Relaxed surfaces of Ti3Sn7O20 (Cmmm)

Miller indices refer to the conventional cell with roughly a = 6.7 Å, b = 6.7 Å, c = 15.7 Å. A slab's termination, or an adsorbate's site, needn't be the most stable one. Unless it was free, the lattice is the bulk crystal's, which may come from another functional.

A (010) slab (80 O, 28 Sn and 12 Ti atoms), relaxed in r2SCAN:
120
Lattice="6.66 0 0 0 15.6751 0 0 0 27.2732" pbc="T T F"
O 0 6.214 7.21
O 0 9.461 7.21
O 0 0 7.308
O 0 2.966 7.279
O 0 12.709 7.279
Ti 0 1.526 8.31
Sn 0 7.838 8.35
Ti 0 14.149 8.31
Sn 0 4.649 8.425
Sn 0 11.026 8.425
O 2.069 1.453 8.483
O 4.591 1.453 8.483
O 2.09 4.632 8.452
O 4.57 4.632 8.452
O 2.093 7.838 8.452
O 4.567 7.838 8.452
O 2.09 11.043 8.452
O 4.57 11.043 8.452
O 2.069 14.222 8.483
O 4.591 14.222 8.483
Sn 3.33 6.231 8.747
Sn 3.33 9.444 8.747
Sn 3.33 3.021 8.789
Sn 3.33 12.654 8.789
Ti 3.33 0 8.887
O 0 3.068 9.809
O 0 6.253 9.833
O 0 9.422 9.833
O 0 12.607 9.809
O 0 0 9.867
O 3.33 0 10.673
O 3.33 6.23 10.732
O 3.33 9.445 10.732
O 3.33 3.027 10.766
O 3.33 12.648 10.766
Ti 0 0 11.632
Sn 0 3.014 11.826
Sn 0 12.661 11.826
O 1.34 1.437 11.927
O 5.32 1.437 11.927
Sn 0 6.232 11.855
Sn 0 9.443 11.855
O 1.34 14.238 11.927
O 5.32 14.238 11.927
O 1.3 4.625 11.971
O 5.36 4.625 11.971
O 1.302 7.838 11.951
O 5.357 7.838 11.951
O 1.3 11.05 11.971
O 5.36 11.05 11.971
Ti 3.33 1.478 12.13
Sn 3.33 4.615 12.081
Sn 3.33 7.838 12.075
Sn 3.33 11.06 12.081
Ti 3.33 14.197 12.13
O 3.33 0 13.238
O 3.33 2.965 13.326
O 3.33 6.23 13.339
O 3.33 9.445 13.339
O 3.33 12.71 13.326
O 0 2.965 13.947
O 0 6.23 13.934
O 0 9.445 13.934
O 0 12.71 13.947
O 0 0 14.035
Ti 0 1.478 15.143
Ti 0 14.197 15.143
Sn 0 4.615 15.193
Sn 0 7.838 15.198
Sn 0 11.06 15.193
O 1.99 1.437 15.346
O 4.67 1.437 15.346
O 2.03 4.625 15.303
O 4.63 4.625 15.303
O 2.027 7.838 15.322
O 4.632 7.838 15.322
O 2.03 11.05 15.303
O 4.63 11.05 15.303
O 1.99 14.238 15.346
O 4.67 14.238 15.346
Sn 3.33 3.014 15.447
Sn 3.33 6.232 15.419
Sn 3.33 9.443 15.419
Sn 3.33 12.661 15.447
Ti 3.33 0 15.642
O 0 3.027 16.507
O 0 6.23 16.542
O 0 9.445 16.542
O 0 12.648 16.507
O 0 0 16.6
O 3.33 0 17.406
O 3.33 6.253 17.44
O 3.33 9.422 17.44
O 3.33 3.068 17.465
O 3.33 12.607 17.465
Ti 0 0 18.386
Sn 0 3.021 18.484
Sn 0 6.231 18.526
Sn 0 9.444 18.526
Sn 0 12.654 18.484
O 1.261 1.453 18.79
O 5.399 1.453 18.79
O 1.24 4.632 18.821
Sn 3.33 4.649 18.848
O 5.42 4.632 18.821
O 1.237 7.838 18.821
O 5.423 7.838 18.821
O 1.24 11.043 18.821
Sn 3.33 11.026 18.848
O 5.42 11.043 18.821
O 1.261 14.222 18.79
O 5.399 14.222 18.79
Sn 3.33 7.838 18.923
Ti 3.33 1.526 18.964
Ti 3.33 14.149 18.964
O 3.33 0 19.966
O 3.33 2.966 19.994
O 3.33 12.709 19.994
O 3.33 6.214 20.063
O 3.33 9.461 20.063

A (100) slab (80 O, 28 Sn and 12 Ti atoms), relaxed in r2SCAN:
120
Lattice="6.6601 0 0 0 15.6751 0 0 0 27.3383" pbc="T T F"
O 0 4.639 7.221
O 0 7.838 7.198
O 0 11.036 7.221
O 0 1.431 7.308
O 0 14.244 7.308
Ti 0 0 8.336
Sn 0 3.094 8.441
Sn 0 6.249 8.372
Sn 0 9.426 8.372
Sn 0 12.581 8.441
O 2.105 2.994 8.529
O 4.555 2.994 8.529
O 2.094 6.229 8.497
O 4.566 6.229 8.497
O 2.094 9.446 8.497
O 4.566 9.446 8.497
O 2.105 12.681 8.529
O 4.555 12.681 8.529
O 2.092 0 8.597
O 4.568 0 8.597
Sn 3.33 4.606 8.778
Sn 3.33 7.838 8.784
Sn 3.33 11.069 8.778
Ti 3.33 1.449 8.912
Ti 3.33 14.226 8.912
O 0 7.838 9.831
O 0 1.53 9.933
O 0 4.657 9.858
O 0 11.018 9.858
O 0 14.145 9.933
O 3.33 1.486 10.691
O 3.33 14.189 10.691
O 3.33 4.64 10.771
O 3.33 7.838 10.771
O 3.33 11.035 10.771
Ti 0 1.459 11.734
Ti 0 14.216 11.734
O 1.299 0 11.924
O 5.361 0 11.924
Sn 0 4.61 11.878
Sn 0 7.838 11.856
Sn 0 11.065 11.878
O 1.285 2.984 11.986
O 5.375 2.984 11.986
O 1.301 6.229 11.972
O 5.359 6.229 11.972
O 1.301 9.446 11.972
O 5.359 9.446 11.972
O 1.285 12.691 11.986
O 5.375 12.691 11.986
Sn 3.33 3.049 12.107
Sn 3.33 6.24 12.117
Sn 3.33 9.435 12.117
Sn 3.33 12.626 12.107
Ti 3.33 0 12.23
O 3.33 1.424 13.344
O 3.33 14.251 13.344
O 3.33 4.634 13.384
O 3.33 7.838 13.391
O 3.33 11.041 13.384
O 0 7.838 13.948
O 0 1.424 13.994
O 0 4.634 13.954
O 0 11.041 13.954
O 0 14.251 13.994
Ti 0 0 15.108
Sn 0 3.049 15.231
Sn 0 6.24 15.221
Sn 0 9.435 15.221
Sn 0 12.626 15.231
O 2.031 0 15.414
O 4.629 0 15.414
O 2.045 2.984 15.353
O 4.615 2.984 15.353
O 2.029 6.229 15.366
O 4.631 6.229 15.366
O 2.029 9.446 15.366
O 4.631 9.446 15.366
O 2.045 12.691 15.353
O 4.615 12.691 15.353
Sn 3.33 4.61 15.46
Sn 3.33 7.838 15.483
Sn 3.33 11.065 15.46
Ti 3.33 1.459 15.605
Ti 3.33 14.216 15.605
O 0 1.486 16.647
O 0 4.64 16.567
O 0 7.838 16.567
O 0 11.035 16.567
O 0 14.189 16.647
O 3.33 1.53 17.406
O 3.33 14.145 17.406
O 3.33 4.657 17.48
O 3.33 7.838 17.507
O 3.33 11.018 17.48
Ti 0 1.449 18.426
Ti 0 14.226 18.426
Sn 0 4.606 18.56
Sn 0 7.838 18.554
Sn 0 11.069 18.56
O 1.238 0 18.742
O 5.422 0 18.742
O 1.225 2.994 18.81
O 5.435 2.994 18.81
O 1.236 6.229 18.841
O 5.424 6.229 18.841
O 1.236 9.446 18.841
O 5.424 9.446 18.841
O 1.225 12.681 18.81
O 5.435 12.681 18.81
Sn 3.33 3.094 18.897
Sn 3.33 12.581 18.897
Ti 3.33 0 19.003
Sn 3.33 6.249 18.966
Sn 3.33 9.426 18.966
O 3.33 1.431 20.03
O 3.33 14.244 20.03
O 3.33 4.639 20.118
O 3.33 7.838 20.14
O 3.33 11.036 20.118

A (115) slab (80 O, 28 Sn and 12 Ti atoms), relaxed in r2SCAN:
120
Lattice="4.7093 0 0 0.0003 28.287 0 0 0 24.4114" pbc="T T F"
O 0.864 2.729 7.411
O 1.461 5.585 7.44
O 1.469 22.431 7.363
O 0.876 25.303 7.376
O 1.477 28.168 7.398
O 0.893 8.438 7.477
O 1.076 19.562 7.511
O 1.436 11.339 7.707
O 0.984 14.092 7.716
O 1.375 16.835 7.662
Sn 2.161 1.497 8.299
Sn 0.171 4.338 8.309
Ti 2.148 18.333 8.329
Sn 0.191 21.192 8.265
Sn 2.17 24.059 8.252
Sn 0.182 26.924 8.268
Sn 2.15 7.171 8.38
Ti 0.256 15.584 8.443
Sn 0.17 9.96 8.473
Ti 2.082 12.801 8.499
O 3.812 22.936 8.943
O 3.249 25.792 8.949
O 3.805 0.361 8.976
O 3.243 3.214 8.997
O 3.802 6.063 9.011
O 3.761 17.22 8.962
O 3.343 20.061 8.961
O 3.218 8.876 9.135
O 3.813 11.664 9.148
O 3.282 14.434 9.153
O 0.956 15.667 10.124
O 1.476 18.53 10.063
O 0.938 21.414 10.131
O 1.454 24.262 10.135
O 1.445 1.696 10.187
O 0.889 4.535 10.194
O 1.432 12.91 10.191
O 0.895 27.117 10.155
O 1.43 7.401 10.261
O 0.931 10.151 10.332
Ti 2.531 14.505 10.816
Sn 4.639 17.36 10.808
Sn 2.446 20.23 10.819
Sn 4.646 0.505 10.893
Sn 2.409 3.379 10.926
Sn 4.626 6.197 10.945
Ti 4.595 11.706 10.872
Sn 4.666 23.079 10.857
Sn 2.405 25.938 10.871
Ti 2.431 8.968 10.987
O 3.824 13.311 11.619
O 3.25 16.097 11.62
O 3.226 10.581 11.688
O 3.826 19.015 11.663
O 3.256 21.887 11.685
O 3.824 24.743 11.688
O 3.224 27.607 11.721
O 3.816 2.172 11.751
O 3.208 5.04 11.773
O 3.785 7.882 11.756
O 1.502 14.561 12.639
O 0.884 0.585 12.748
O 1.483 9.019 12.723
O 0.924 11.719 12.655
O 0.893 17.429 12.661
O 1.486 20.281 12.69
O 0.886 23.145 12.724
O 1.454 26 12.727
O 1.46 3.504 12.791
O 0.886 6.29 12.792
Ti 2.278 10.633 13.425
Ti 0.115 7.894 13.539
Sn 0.083 13.404 13.467
Sn 2.301 16.222 13.485
Sn 0.064 19.096 13.518
Sn 2.305 21.95 13.541
Sn 0.071 2.241 13.604
Ti 2.179 5.095 13.595
Sn 0.044 24.809 13.554
Sn 2.264 27.657 13.592
O 3.779 9.45 14.079
O 3.278 6.691 14.22
O 3.279 12.2 14.15
O 3.821 15.066 14.217
O 3.264 17.905 14.224
O 3.233 1.071 14.349
O 3.753 3.934 14.288
O 3.815 20.771 14.256
O 3.256 23.626 14.276
O 3.772 26.474 14.281
O 1.428 5.167 15.259
O 0.897 7.937 15.263
O 1.492 10.725 15.277
O 0.948 2.381 15.449
O 0.907 13.538 15.401
O 1.467 16.387 15.415
O 0.905 19.24 15.436
O 1.461 22.096 15.463
O 0.898 24.952 15.469
O 1.367 27.827 15.45
Ti 2.628 6.8 15.913
Sn 4.54 9.641 15.938
Ti 4.454 4.016 15.969
Sn 2.559 12.43 16.031
Ti 2.562 1.267 16.083
Sn 4.539 15.263 16.102
Sn 2.548 18.104 16.113
Sn 4.528 20.964 16.144
Sn 4.519 26.695 16.146
Sn 2.54 23.829 16.16
O 3.335 2.766 16.75
O 3.726 5.509 16.695
O 3.274 8.262 16.705
O 3.633 0.039 16.9
O 3.817 11.163 16.934
O 3.248 14.015 16.972
O 3.845 16.872 17
O 3.233 19.72 17.013
O 3.834 22.585 17.036
O 3.241 25.457 17.048

A (110) slab (60 O, 21 Sn and 9 Ti atoms), relaxed in r2SCAN with the first 40 atoms held:
90
Lattice="4.7093 0 0 0 15.6751 0 0 0 28.3229" pbc="T T F"
O 0.914 4.617 11.532
O 0.914 7.838 11.532
O 0.914 11.058 11.532
O 0.936 1.426 11.554
O 0.936 14.249 11.554
O 3.263 0 12.064
O 3.255 2.973 12.072
O 3.268 6.222 12.059
O 3.268 9.453 12.059
O 3.255 12.702 12.072
Ti 2.355 1.451 12.973
Sn 2.355 4.604 12.973
Sn 2.355 7.838 12.973
Sn 2.355 11.072 12.973
Ti 2.355 14.224 12.973
O 1.446 0 13.881
O 1.455 2.973 13.873
O 1.441 6.222 13.886
O 1.441 9.453 13.886
O 1.455 12.702 13.873
O 3.773 1.426 14.391
O 3.795 4.617 14.413
O 3.795 7.838 14.413
O 3.795 11.058 14.413
O 3.773 14.249 14.391
Ti 0 0 15.327
Sn 0 3.013 15.327
Sn 0 6.229 15.327
Sn 0 9.447 15.327
Sn 0 12.662 15.327
O 0.914 4.617 16.242
O 0.914 7.838 16.241
O 0.914 11.058 16.242
O 0.936 1.426 16.264
O 0.936 14.249 16.264
O 3.263 0 16.773
O 3.255 2.973 16.782
O 3.268 6.222 16.769
O 3.268 9.453 16.769
O 3.255 12.702 16.782
O 2.988 6.208 7.168
O 2.988 9.467 7.168
O 2.963 0 7.34
O 3.008 2.956 7.324
O 3.008 12.719 7.324
Sn 2.414 7.838 8.188
Ti 2.527 1.501 8.303
Sn 2.375 4.634 8.251
Sn 2.375 11.041 8.251
Ti 2.527 14.174 8.303
O 1.301 3.051 9.077
O 1.297 6.255 9.067
O 1.297 9.42 9.067
O 1.301 12.624 9.077
O 1.307 0 9.16
O 3.74 1.46 9.689
O 3.727 4.645 9.74
O 3.731 7.838 9.718
O 3.727 11.03 9.74
O 3.74 14.215 9.689
Ti 0.156 0 10.584
Sn 4.701 3.037 10.619
Sn 4.7 6.237 10.616
Sn 4.7 9.438 10.616
Sn 4.701 12.638 10.619
Ti 2.41 1.474 17.685
Sn 2.342 4.618 17.679
Sn 2.357 7.838 17.693
Sn 2.342 11.057 17.679
Ti 2.41 14.201 17.685
O 1.401 3.007 18.538
O 1.401 12.668 18.538
O 1.426 0 18.599
O 1.386 6.237 18.577
O 1.386 9.438 18.577
O 3.63 1.508 19.138
O 3.63 14.167 19.138
O 3.657 4.668 19.213
O 3.657 11.007 19.213
O 3.669 7.838 19.254
Ti 0.181 0 19.993
Sn 0.031 3.072 20.003
Sn 0.031 12.603 20.003
Sn 0.072 6.247 20.109
Sn 0.072 9.428 20.109
O 0.594 1.435 21.005
O 0.594 14.24 21.005
O 0.653 4.622 21.108
O 0.653 11.053 21.108
O 0.678 7.838 21.152

A (111) slab (60 O, 21 Sn and 9 Ti atoms), relaxed in r2SCAN with the first 34 atoms held:
90
Lattice="4.7093 0 0 0.0001 16.3672 0 0 0 28.1902" pbc="T T F"
O 0.936 1.096 11.787
O 1.441 9.468 11.82
O 3.795 7.769 11.86
O 3.263 15.951 11.865
Sn 0 5.965 12.273
Ti 2.355 14.3 12.318
O 3.255 2.428 12.729
O 0.914 4.158 12.685
O 1.455 12.584 12.742
O 3.795 10.854 12.787
Ti 2.355 0.712 13.153
Sn 0 9.047 13.198
O 0.914 7.243 13.611
O 1.446 15.428 13.606
O 3.268 5.545 13.651
O 3.773 13.916 13.684
Sn 2.355 3.731 14.06
Sn 0 12.126 14.124
O 3.773 0.28 14.504
O 1.455 1.91 14.453
O 0.914 10.328 14.538
O 3.268 8.638 14.581
Sn 2.355 6.829 14.991
Ti 0 15.012 14.991
O 3.795 3.33 15.443
O 1.441 5.019 15.401
O 3.255 11.747 15.528
O 0.936 13.377 15.477
Sn 0 1.531 15.858
Sn 2.355 9.926 15.921
O 1.441 8.113 16.33
O 0.936 16.108 16.298
O 3.795 6.414 16.37
O 3.263 14.596 16.376
O 4.103 9.068 7.177
O 2.796 0.903 7.349
O 1.101 5.79 7.844
Sn 0.115 7.418 7.971
O 1.243 14.277 8.023
O 3.863 12.155 8.111
O 3.149 3.752 8.176
Ti 2.257 15.721 8.239
Sn 4.596 10.422 8.63
Ti 2.555 2.145 8.685
O 1.092 8.78 9.077
O 3.306 6.932 9.158
O 1.306 0.51 9.271
O 3.713 15.237 9.253
Sn 2.284 5.102 9.403
Sn 0.011 13.424 9.417
O 1.332 3.324 9.857
O 1.019 11.67 9.894
O 3.741 1.632 10.023
O 3.344 9.962 10.125
Sn 2.366 8.189 10.527
Ti 0.057 16.305 10.602
O 1.364 6.405 10.787
O 3.72 4.721 10.921
O 0.954 14.678 10.908
O 3.3 13.104 10.992
Sn 4.685 2.931 11.306
Sn 2.367 11.305 11.378
Sn 0.016 4.586 16.811
Ti 2.355 12.868 16.885
O 0.97 2.804 17.212
O 3.304 1.1 17.325
O 1.387 11.203 17.269
O 3.721 9.467 17.387
Ti 2.408 15.768 17.556
Sn 0.014 7.679 17.659
O 0.994 5.916 18.067
O 1.385 14.083 18.074
O 3.636 12.509 18.246
O 3.373 4.198 18.283
Sn 2.363 2.43 18.752
Sn 4.621 10.75 18.76
O 1.412 0.6 18.911
O 0.95 8.942 19.019
O 3.564 15.187 18.95
O 3.447 7.091 19.109
Ti 0.198 13.673 19.434
Sn 2.25 5.434 19.553
Sn 4.56 0.167 20.033
O 0.736 12.081 20.012
O 1.502 3.706 20.06
Sn 2.46 8.442 20.215
O 3.603 1.794 20.26
O 3.436 10.076 20.324
O 0.545 14.871 20.82
O 1.745 6.792 21.006

A (001) slab (40 O, 14 Sn and 6 Ti atoms), relaxed in r2SCAN:
60
Lattice="4.7093 0 0 0.0001 9.4187 0 0 0 30.3751" pbc="T T F"
O 1.362 1.284 7.39
O 3.347 8.135 7.39
Ti 0 0 7.661
Ti 2.051 2.26 8.83
O 1.027 3.675 8.786
O 3.682 5.744 8.786
Ti 2.658 7.158 8.83
O 3.794 0.977 8.864
O 0.915 8.442 8.864
Sn 0 4.709 10.212
O 3.284 3.213 10.274
O 1.426 6.206 10.274
O 1.443 1.407 10.383
O 3.266 8.011 10.383
Sn 0 0 10.499
Sn 2.397 2.432 11.95
O 0.919 3.819 11.906
O 3.79 5.599 11.906
Sn 2.313 6.987 11.95
O 3.779 0.925 12.031
O 0.931 8.494 12.031
Sn 0 4.709 13.523
Sn 0 0 13.635
O 1.441 1.466 13.56
O 3.279 3.28 13.584
O 1.43 6.138 13.584
O 3.269 7.953 13.56
O 3.79 0.909 15.222
Sn 2.355 2.355 15.188
O 0.92 3.8 15.153
O 3.79 5.618 15.153
Sn 2.355 7.064 15.188
O 0.92 8.51 15.222
Sn 0 4.709 16.74
O 1.43 1.429 16.791
O 3.269 3.244 16.815
O 1.441 6.175 16.815
O 3.28 7.99 16.791
Sn 0 0 16.852
O 0.931 3.784 18.344
O 3.779 5.634 18.344
Sn 2.313 2.277 18.425
Sn 2.397 7.141 18.425
O 3.79 0.89 18.469
O 0.919 8.529 18.469
Sn 0 4.709 19.877
O 3.266 3.302 19.992
O 1.443 6.117 19.992
O 1.426 1.497 20.102
O 3.284 7.922 20.102
Sn 0 0 20.163
Ti 2.658 2.449 21.545
O 0.915 3.733 21.511
O 3.794 5.686 21.511
Ti 2.051 6.97 21.545
O 3.682 1.034 21.589
O 1.027 8.384 21.589
Ti 0 4.709 22.714
O 3.347 3.425 22.985
O 1.362 5.994 22.985

A (114) slab (80 O, 28 Sn and 12 Ti atoms), relaxed in r2SCAN with the first 47 atoms held:
120
Lattice="4.7093 0 0 0.0003 24.5062 0 0 0 27.4492" pbc="T T F"
O 0.914 11.551 11.444
Sn 0 18.959 11.555
O 1.442 8.708 11.708
Sn 2.355 16.132 11.839
O 3.263 23.395 11.784
O 0.914 5.87 11.981
Sn 0 13.282 12.096
O 1.455 3.019 12.214
O 3.773 20.694 12.177
Sn 2.355 10.443 12.365
O 3.255 17.867 12.517
O 0.936 0.192 12.554
Sn 0 7.604 12.635
O 3.795 15.016 12.75
Sn 2.355 4.755 12.892
O 1.446 21.998 12.947
O 3.268 12.178 13.023
Sn 0 1.927 13.176
O 3.795 9.336 13.287
O 0.937 19.255 13.375
Ti 2.355 23.624 13.481
O 3.268 6.492 13.552
O 1.455 16.483 13.669
O 3.795 3.656 13.823
O 0.915 13.61 13.92
Ti 0 20.886 13.872
O 3.255 0.783 14.075
O 1.442 10.774 14.191
Ti 2.355 18.148 14.263
O 3.773 22.518 14.369
O 0.914 7.931 14.456
Sn 0 15.339 14.568
O 1.441 5.088 14.72
O 3.263 19.775 14.797
Sn 2.355 12.512 14.851
O 0.914 2.25 14.993
Sn 0 9.662 15.108
O 3.773 17.074 15.189
O 1.455 23.906 15.226
Sn 2.355 6.823 15.378
O 3.255 14.247 15.529
Sn 0 3.984 15.647
O 0.937 21.079 15.566
O 3.795 11.396 15.762
Sn 2.355 1.135 15.904
O 3.268 8.558 16.035
O 1.446 18.378 15.959
O 1.201 2.069 7.353
O 1.371 23.757 7.692
O 0.904 20.827 7.839
O 1.485 17.993 8.129
O 4.23 4.95 8.153
Ti 2.09 0.749 8.333
Ti 0.101 3.26 8.252
O 0.855 15.167 8.387
O 1.502 12.353 8.632
Sn 0.144 22.448 8.63
O 3.348 2.349 8.899
O 0.85 9.522 8.883
Sn 2.179 19.675 8.873
Sn 0.161 16.857 9.109
O 3.773 24.18 9.133
O 1.603 6.692 9.193
Sn 2.187 14.042 9.375
O 3.23 21.426 9.438
Sn 0.162 11.221 9.601
O 1.081 3.787 9.719
O 3.823 18.633 9.659
Sn 2.208 8.417 9.867
O 3.235 15.815 9.928
O 1.343 1.089 9.957
Sn 0.091 5.676 9.997
O 3.825 12.986 10.184
O 3.243 10.163 10.445
O 0.956 22.841 10.444
Ti 2.484 2.798 10.562
O 3.831 7.358 10.728
O 1.452 20.1 10.719
Ti 4.645 24.47 10.839
O 3.349 4.41 11.047
O 0.908 17.232 10.962
O 1.447 14.401 11.233
Ti 2.381 21.76 11.265
O 3.753 1.584 11.408
O 3.807 5.717 16.245
Sn 0.042 22.81 16.197
O 0.946 15.663 16.398
O 3.261 2.869 16.508
Ti 2.347 20.004 16.502
O 3.806 0.033 16.777
O 1.478 12.788 16.79
Ti 0.087 17.216 16.789
O 0.918 9.938 17.022
O 3.265 21.681 17.039
O 1.476 7.124 17.298
O 3.68 18.931 17.344
Ti 2.506 14.351 17.523
O 0.884 4.293 17.55
Sn 4.614 11.68 17.577
O 3.37 16.214 17.669
O 1.47 1.464 17.814
Sn 2.539 8.887 17.878
Sn 4.547 6.061 18.107
O 0.892 23.163 18.093
O 3.825 13.378 18.21
O 1.422 20.378 18.322
Sn 2.519 3.234 18.363
O 0.946 17.687 18.543
Sn 4.537 0.421 18.63
O 3.254 10.595 18.579
O 3.866 7.754 18.856
Sn 2.514 22.108 18.877
O 3.208 4.934 19.08
O 1.838 14.995 19.135
Ti 2.422 16.734 19.118
Sn 4.502 19.342 19.124
O 3.849 2.115 19.355
O 3.233 23.782 19.62
O 3.721 20.926 19.958
O 3.446 17.882 20.088

A (111) slab (60 O, 21 Sn and 9 Ti atoms), relaxed in r2SCAN:
90
Lattice="4.7093 0 0 0.0001 16.3672 0 0 0 28.2441" pbc="T T F"
O 2.867 5.111 7.267
O 4.121 13.569 7.285
O 1.12 10.272 7.825
O 1.321 2.17 7.936
Sn 0.119 11.882 8.025
O 3.183 8.265 8.09
O 4.015 0.262 8.202
Ti 2.377 3.623 8.207
Sn 2.489 6.528 8.667
Sn 4.635 14.84 8.798
Ti 0.266 1.404 9.226
O 3.796 3.056 9.212
O 1.379 4.794 9.231
O 3.327 11.387 9.222
O 1.128 13.202 9.151
Sn 2.306 9.552 9.368
O 1.316 7.755 9.857
O 1.123 16.106 9.906
O 3.773 5.997 10.113
O 3.334 14.415 10.233
Sn 2.36 12.624 10.631
Sn 0.033 4.223 10.671
O 1.057 2.47 10.818
O 1.356 10.822 10.769
O 3.715 9.122 10.905
O 3.274 0.925 11.046
Sn 4.683 7.351 11.364
Ti 2.393 15.702 11.439
O 0.923 5.582 11.884
O 1.422 13.955 11.864
O 3.27 3.799 11.96
O 3.782 12.181 11.954
Ti 2.361 2.034 12.248
Sn 4.7 10.37 12.245
O 1.408 0.416 12.698
O 0.933 8.603 12.677
O 3.28 6.904 12.808
O 3.757 15.258 12.844
Sn 2.34 5.105 13.267
Sn 0.02 13.477 13.274
O 3.746 1.624 13.65
O 1.391 3.296 13.553
O 0.968 11.656 13.559
O 3.289 9.958 13.668
Ti 0 0 14.122
Sn 2.355 8.184 14.122
O 1.42 6.409 14.577
O 0.963 14.744 14.594
O 3.741 4.711 14.685
O 3.318 13.071 14.691
Sn 4.689 2.89 14.971
Sn 2.369 11.262 14.977
O 0.952 1.11 15.4
O 1.43 9.463 15.436
O 3.301 15.951 15.546
O 3.777 7.764 15.567
Sn 0.01 5.998 16
Ti 2.349 14.333 15.996
O 0.928 4.186 16.29
O 1.439 12.568 16.284
O 3.288 2.413 16.38
O 3.787 10.785 16.36
Ti 2.316 0.665 16.805
Sn 0.027 9.016 16.88
O 1.435 15.442 17.198
O 0.994 7.245 17.339
O 3.653 13.897 17.426
O 3.354 5.546 17.475
Sn 2.35 3.743 17.613
Sn 4.677 12.144 17.573
O 1.376 1.952 18.011
O 0.936 10.37 18.131
O 3.587 0.261 18.338
O 3.393 8.612 18.387
Sn 2.403 6.815 18.876
O 1.382 4.981 19.022
O 3.331 11.573 19.013
O 0.914 13.312 19.032
Ti 4.444 14.963 19.018
O 3.581 3.165 19.093
Sn 0.075 1.527 19.446
Sn 2.221 9.839 19.577
Ti 2.332 12.744 20.037
O 0.694 16.105 20.042
Sn 4.59 4.485 20.219
O 1.526 8.102 20.154
O 3.388 14.197 20.308
O 3.589 6.095 20.419
O 0.588 2.799 20.959
O 1.843 11.256 20.977
